Relaxed structures: Au(001) on ZrO2(210) (polar orthorhombic hafnia structure)

The metal film is strained to fit the substrate, and the learned potential PET-MAD placed it. DFT then relaxed the substrate's upper half and the film's two nearest planes, with the rest of the film rigid.

The substrate's slab alone (64 O and 32 Zr atoms), relaxed in r2SCAN+rVV10:
96
Lattice="0 -10.1686 0 11.4129 -5.0843 0 0 0 28.257" pbc="T T F"
O 10.273 -14.348 5.537
O 10.273 -9.264 5.537
O 4.438 -8.983 5.5
O 4.438 -3.899 5.5
Zr 5.986 -10.02 6.143
Zr 5.986 -4.936 6.143
O 7.579 -8.811 6.306
Zr 0.223 -8.08 6.309
O 7.579 -3.727 6.306
Zr 0.223 -2.996 6.309
O 7.705 -11.305 6.546
O 1.831 -9.231 6.485
O 7.705 -6.221 6.546
O 1.831 -4.147 6.485
O 1.883 -6.706 6.622
O 1.883 -1.622 6.622
O 5.22 -11.755 6.891
Zr 3.53 -7.872 6.917
O 5.22 -6.67 6.891
Zr 3.53 -2.788 6.917
Zr 9.207 -10.059 7.046
Zr 9.207 -4.975 7.046
O 10.495 -11.778 7.254
O 10.495 -6.694 7.254
O 11.137 -14.255 8.043
Zr 7.072 -12.623 7.973
O 5.668 -9.215 7.963
O 11.137 -9.17 8.043
Zr 7.072 -7.538 7.973
O 5.668 -4.131 7.963
Zr 1.585 -10.334 8.22
Zr 1.585 -5.25 8.22
O 3.166 -8.957 8.626
O 3.166 -3.873 8.626
O 8.581 -13.968 8.72
O 8.581 -8.883 8.72
O 3.269 -11.482 8.846
O 3.269 -6.398 8.846
O 8.648 -11.444 9.026
O 8.648 -6.36 9.026
Zr 10.329 -12.704 9.271
Zr 10.329 -7.62 9.271
O 0.803 -6.888 9.332
O 0.803 -1.804 9.332
O 5.906 -12 9.575
Zr 4.773 -10.162 9.559
O 5.906 -6.916 9.575
Zr 4.773 -5.077 9.559
O 1.315 -9.414 10.287
Zr 2.507 -7.689 10.34
O 1.315 -4.33 10.287
Zr 2.507 -2.604 10.34
Zr 8.429 -10.09 10.595
O 6.511 -9.416 10.562
Zr 8.429 -5.006 10.595
O 6.511 -4.331 10.562
O 10.08 -13.939 10.899
O 10.08 -8.855 10.899
O 4.034 -8.963 11.067
O 4.034 -3.879 11.067
O 10.137 -11.38 11.183
O 10.137 -6.295 11.183
O 4.136 -11.521 11.284
O 4.136 -6.437 11.284
Zr 5.737 -7.774 11.679
Zr 5.737 -2.69 11.679
O 7.588 -11.664 11.843
O 7.588 -6.58 11.843
O 1.633 -6.653 11.924
O 1.633 -1.569 11.924
Zr 0.231 -10.062 11.955
Zr 0.231 -4.978 11.955
O 8.211 -9.174 12.627
O 8.211 -4.09 12.627
Zr 9.503 -12.56 12.857
Zr 9.503 -7.475 12.857
Zr 3.785 -10.411 12.971
O 2.081 -9.193 12.969
Zr 3.785 -5.327 12.971
O 2.081 -4.109 12.969
O 5.418 -9.227 13.276
O 5.418 -4.143 13.276
O 11.006 -13.818 13.368
O 5.485 -11.752 13.414
O 11.006 -8.733 13.368
O 5.485 -6.667 13.414
O 11.149 -11.326 13.601
Zr 7.084 -10.582 13.564
O 11.149 -6.241 13.601
Zr 7.084 -5.498 13.564
Zr 1.323 -7.461 13.743
Zr 1.323 -2.377 13.743
O 8.453 -11.751 14.357
O 8.453 -6.667 14.357
O 2.863 -6.419 14.394
O 2.863 -1.335 14.394

The strained film alone (56 Au atoms), relaxed in r2SCAN+rVV10:
56
Lattice="0 -10.1686 0 11.4129 -5.0843 0 0 0 28.257" pbc="T T F"
Au 11.086 -12.645 16.676
Au 7.01 -12.282 16.676
Au 9.456 -10.466 16.676
Au 5.38 -10.103 16.676
Au 1.304 -9.74 16.676
Au 7.825 -8.287 16.676
Au 3.749 -7.924 16.676
Au 10.271 -6.472 16.676
Au 6.195 -6.108 16.676
Au 2.119 -5.745 16.676
Au 8.641 -4.293 16.676
Au 4.565 -3.929 16.676
Au 0.489 -3.566 16.676
Au 2.934 -1.75 16.676
Au 10.68 -14.641 18.718
Au 9.05 -12.462 18.718
Au 4.974 -12.099 18.718
Au 7.419 -10.283 18.718
Au 3.343 -9.92 18.718
Au 9.865 -8.467 18.718
Au 5.789 -8.104 18.718
Au 1.713 -7.741 18.718
Au 8.234 -6.288 18.718
Au 4.158 -5.925 18.718
Au 0.082 -5.562 18.718
Au 6.604 -4.109 18.718
Au 2.528 -3.746 18.718
Au 0.898 -1.567 18.718
Au 11.092 -12.639 20.784
Au 7.016 -12.276 20.784
Au 9.462 -10.46 20.784
Au 5.386 -10.097 20.784
Au 1.31 -9.733 20.784
Au 7.831 -8.281 20.784
Au 3.755 -7.918 20.784
Au 10.277 -6.465 20.784
Au 6.201 -6.102 20.784
Au 2.125 -5.739 20.784
Au 8.646 -4.286 20.784
Au 4.57 -3.923 20.784
Au 0.494 -3.56 20.784
Au 2.94 -1.744 20.784
Au 10.684 -14.636 22.834
Au 9.054 -12.457 22.834
Au 4.978 -12.094 22.834
Au 7.424 -10.278 22.834
Au 3.348 -9.915 22.834
Au 9.869 -8.462 22.834
Au 5.793 -8.099 22.834
Au 1.717 -7.736 22.834
Au 8.239 -6.283 22.834
Au 4.163 -5.92 22.834
Au 0.087 -5.557 22.834
Au 6.608 -4.104 22.834
Au 2.532 -3.741 22.834
Au 0.902 -1.562 22.834
